Relaxed point defects in Y2O2Se (I4/mmm)

Each is one defect in a periodic cell, named by the atoms that it adds and removes. Nearby atoms may have rearranged, and its site needn't be the most stable one. Unless it was free, the lattice is the bulk crystal's, which may come from another functional.

N in place of one O atom (NO23Se12Y24, charge +1), loosely relaxed in r2SCAN+rVV10:
60
Lattice="7.615 -7.615 0 9.5188 1.9038 -6.0078 9.5188 1.9038 6.0078" pbc="T T T"
Y 11.469 -3.756 -4.057
Y 15.289 -3.792 -4.065
Y 11.413 -0.022 -4.134
O 9.493 -0.026 -3.054
O 13.319 -0.029 -3.059
O 11.428 -5.711 -2.983
O 15.168 -5.749 -3.001
O 9.548 -3.785 -3.013
N 17.166 -3.806 -3.002
O 7.611 -1.909 -2.96
O 11.439 -1.88 -2.953
O 15.225 -1.856 -2.983
O 11.428 1.851 -3.028
O 13.355 -3.791 -2.948
Y 20.974 -1.845 -1.953
Y 13.313 1.851 -1.955
Y 9.539 -5.689 -1.889
Y 13.316 -5.722 -1.874
Y 17.107 -5.701 -1.943
Y 5.711 -1.917 -1.855
Y 9.522 -1.881 -1.876
Y 13.349 -1.878 -1.872
Y 17.149 -1.919 -1.945
Y 17.11 1.848 -1.942
Se 3.979 -3.838 -0.019
Se 7.893 -3.827 -0.042
Se 11.81 -3.801 -0.001
Se 15.812 -3.79 0.038
Se 19.705 -3.809 -0.017
Se 22.313 -3.787 0.01
Se 25.919 -3.826 -0.025
Se 3.365 -0.003 -0.013
Se 7.316 0.023 -0.003
Se 11.24 0.049 0.007
Se 15.153 0.043 0.007
Se 19.111 -0.016 -0.007
Y 5.708 -1.929 1.845
Y 9.526 -1.902 1.844
Y 9.503 -5.697 1.905
Y 13.304 -5.723 1.875
Y 13.345 -1.881 1.861
Y 17.149 -1.873 1.908
Y 9.488 1.871 1.91
Y 13.308 1.852 1.943
Y 17.101 1.869 1.915
O 7.619 -1.91 2.916
O 11.449 -1.869 2.943
O 11.441 -5.71 2.998
O 15.195 -5.72 2.987
O 9.585 -3.757 2.981
O 13.367 -3.788 2.963
O 17.167 -3.804 3.005
O 15.253 -1.879 2.977
O 5.689 -0.027 2.97
O 9.501 -0.022 3.017
O 13.318 -0.024 3.044
O 11.386 1.896 3.018
O 15.191 1.875 3.03
Y 15.249 -3.777 4.078
Y 11.414 -0.02 4.121

N in place of one O atom (NO23Se12Y24, atomic moments summing to 0.7 μB), relaxed in r2SCAN+rVV10:
60
Lattice="7.615 -7.615 0 9.5188 1.9038 -6.0078 9.5188 1.9038 6.0078" pbc="T T T"
Y 15.272 -3.821 -4.119
Y 11.42 -0.011 -4.133
O 15.192 -5.748 -3.016
O 13.339 -3.809 -2.991
N 17.141 -3.811 -2.984
O 20.943 -3.811 -2.999
O 11.437 -1.909 -3.007
O 15.225 -1.883 -3.006
O 9.502 -0.018 -3.037
O 13.319 -0.008 -3.011
O 11.429 1.864 -3.011
O 15.213 1.893 -3.012
Y 9.52 -5.709 -1.891
Y 13.323 -5.718 -1.887
Y 17.121 -5.707 -1.899
Y 5.717 -1.912 -1.892
Y 9.521 -1.899 -1.905
Y 13.342 -1.905 -1.887
Y 17.143 -1.919 -1.896
Y 20.949 -1.901 -1.888
Y 13.312 1.897 -1.896
Y 17.129 1.885 -1.91
Se 3.957 -3.776 -0.017
Se 7.834 -3.79 -0.036
Se 11.658 -3.822 -0.008
Se 15.421 -3.819 0.013
Se 19.129 -3.83 -0.015
Se 22.704 -3.789 0.008
Se 26.41 -3.835 -0.029
Se 3.58 -0.001 -0.011
Se 7.418 0.005 -0.009
Se 11.31 -0.029 -0.001
Se 15.187 0.037 -0.001
Se 19.108 0.006 -0.016
Y 9.484 -5.719 1.89
Y 13.309 -5.719 1.881
Y 5.706 -1.917 1.875
Y 9.526 -1.914 1.869
Y 13.334 -1.909 1.874
Y 17.142 -1.912 1.869
Y 20.968 -1.905 1.881
Y 9.504 1.893 1.874
Y 13.316 1.893 1.882
Y 17.12 1.891 1.872
O 15.214 -5.719 2.995
O 9.564 -3.784 2.993
O 13.344 -3.806 2.998
O 17.144 -3.811 2.995
O 20.937 -3.814 3.001
O 7.619 -1.902 2.968
O 11.442 -1.899 2.993
O 15.247 -1.906 2.991
O 19.057 -1.904 2.984
O 9.51 -0.008 2.988
O 13.322 -0.007 2.997
O 17.134 -0.01 2.986
O 11.402 1.896 2.995
O 15.203 1.887 2.999
Y 15.238 -3.807 4.117
Y 11.418 -0.005 4.114

N in place of one O atom (NO47Se24Y48, charge -1), relaxed in r2SCAN+rVV10:
120
Lattice="11.4226 7.615 0 11.4226 -7.615 0 0 7.615 -12.0155" pbc="T T T"
Y 9.563 1.903 -10.109
Y 13.283 1.903 -10.108
Y 1.91 5.706 -10.138
Y 5.711 5.71 -10.14
Y 9.513 5.716 -10.139
Y 13.333 5.717 -10.139
Y 17.134 5.71 -10.139
Y 20.935 5.706 -10.138
Y 5.688 9.519 -10.128
Y 9.514 9.519 -10.135
Y 13.331 9.518 -10.135
Y 17.158 9.519 -10.128
O 9.484 -0.04 -9.013
O 13.361 -0.04 -9.013
O 7.614 1.904 -8.981
N 11.423 1.904 -9.009
O 15.232 1.904 -8.981
O 5.717 3.807 -9.011
O 9.485 3.847 -9.015
O 13.361 3.847 -9.015
O 17.128 3.807 -9.011
O 3.82 5.695 -9.011
O 7.603 5.727 -9.012
O 11.423 5.725 -9.041
O 15.243 5.727 -9.012
O 19.025 5.696 -9.01
O 5.706 7.615 -9.012
O 9.513 7.621 -9.008
O 13.333 7.621 -9.008
O 17.14 7.615 -9.012
O 7.605 9.519 -9.016
O 11.423 9.519 -9.016
O 15.24 9.519 -9.016
O 9.513 11.416 -9.008
O 13.332 11.416 -9.008
O 11.423 13.313 -9.041
Y 7.619 -0.007 -7.884
Y 11.423 0.039 -7.916
Y 15.227 -0.008 -7.884
Y 3.814 3.803 -7.885
Y 7.62 3.815 -7.884
Y 11.423 3.769 -7.916
Y 15.226 3.815 -7.884
Y 19.032 3.803 -7.885
Y 7.609 7.619 -7.885
Y 11.423 7.606 -7.896
Y 15.236 7.619 -7.885
Y 11.423 11.432 -7.895
Se 9.503 -1.926 -5.996
Se 13.342 -1.924 -5.996
Se 5.684 1.9 -5.997
Se 9.485 1.908 -5.974
Se 13.359 1.909 -5.974
Se 17.159 1.901 -5.997
Se 5.711 5.713 -6.001
Se 9.505 5.733 -5.997
Se 13.342 5.734 -5.997
Se 17.134 5.713 -6.001
Se 9.526 9.521 -6.005
Se 13.317 9.521 -6.004
Y 11.422 -3.808 -4.133
Y 7.618 0.003 -4.127
Y 11.422 0.002 -4.138
Y 15.227 0.003 -4.126
Y 3.805 3.808 -4.128
Y 7.618 3.805 -4.127
Y 11.422 3.806 -4.137
Y 15.226 3.805 -4.127
Y 19.039 3.808 -4.128
Y 7.616 7.615 -4.129
Y 11.422 7.616 -4.133
Y 15.228 7.615 -4.128
O 9.519 -3.81 -3.003
O 13.325 -3.81 -3.003
O 7.616 -1.903 -3.002
O 11.422 -1.901 -3.014
O 15.229 -1.903 -3.002
O 5.712 0.001 -3.005
O 9.521 -0.001 -3.004
O 13.323 0 -3.004
O 17.133 0.001 -3.005
O 0 1.904 -3.004
O 3.804 1.904 -2.999
O 7.613 1.904 -2.995
O 11.422 1.904 -3.011
O 15.231 1.904 -2.995
O 19.04 1.904 -2.999
O 5.712 3.807 -3.006
O 9.521 3.809 -3.004
O 13.323 3.809 -3.003
O 17.132 3.807 -3.006
O 7.615 5.71 -3.002
O 11.422 5.71 -3.014
O 15.229 5.71 -3.002
O 9.519 7.618 -3.004
O 13.325 7.618 -3.004
Y 5.711 -1.904 -1.877
Y 9.523 -1.906 -1.88
Y 13.321 -1.905 -1.88
Y 17.133 -1.904 -1.877
Y 1.901 1.904 -1.874
Y 5.708 1.904 -1.875
Y 9.522 1.904 -1.878
Y 13.322 1.904 -1.878
Y 17.136 1.905 -1.875
Y 20.944 1.904 -1.874
Y 9.522 5.714 -1.88
Y 13.322 5.714 -1.88
Se 7.583 -3.795 -0.012
Se 11.423 -3.778 -0.035
Se 15.26 -3.795 -0.011
Se 3.833 -0.014 -0.012
Se 7.626 0.006 -0.004
Se 11.422 0.018 -0.011
Se 15.221 0.005 -0.004
Se 19.014 -0.014 -0.012
Se 7.625 3.802 -0.004
Se 11.42 3.79 -0.011
Se 15.218 3.8 -0.004
Se 11.423 7.588 -0.034
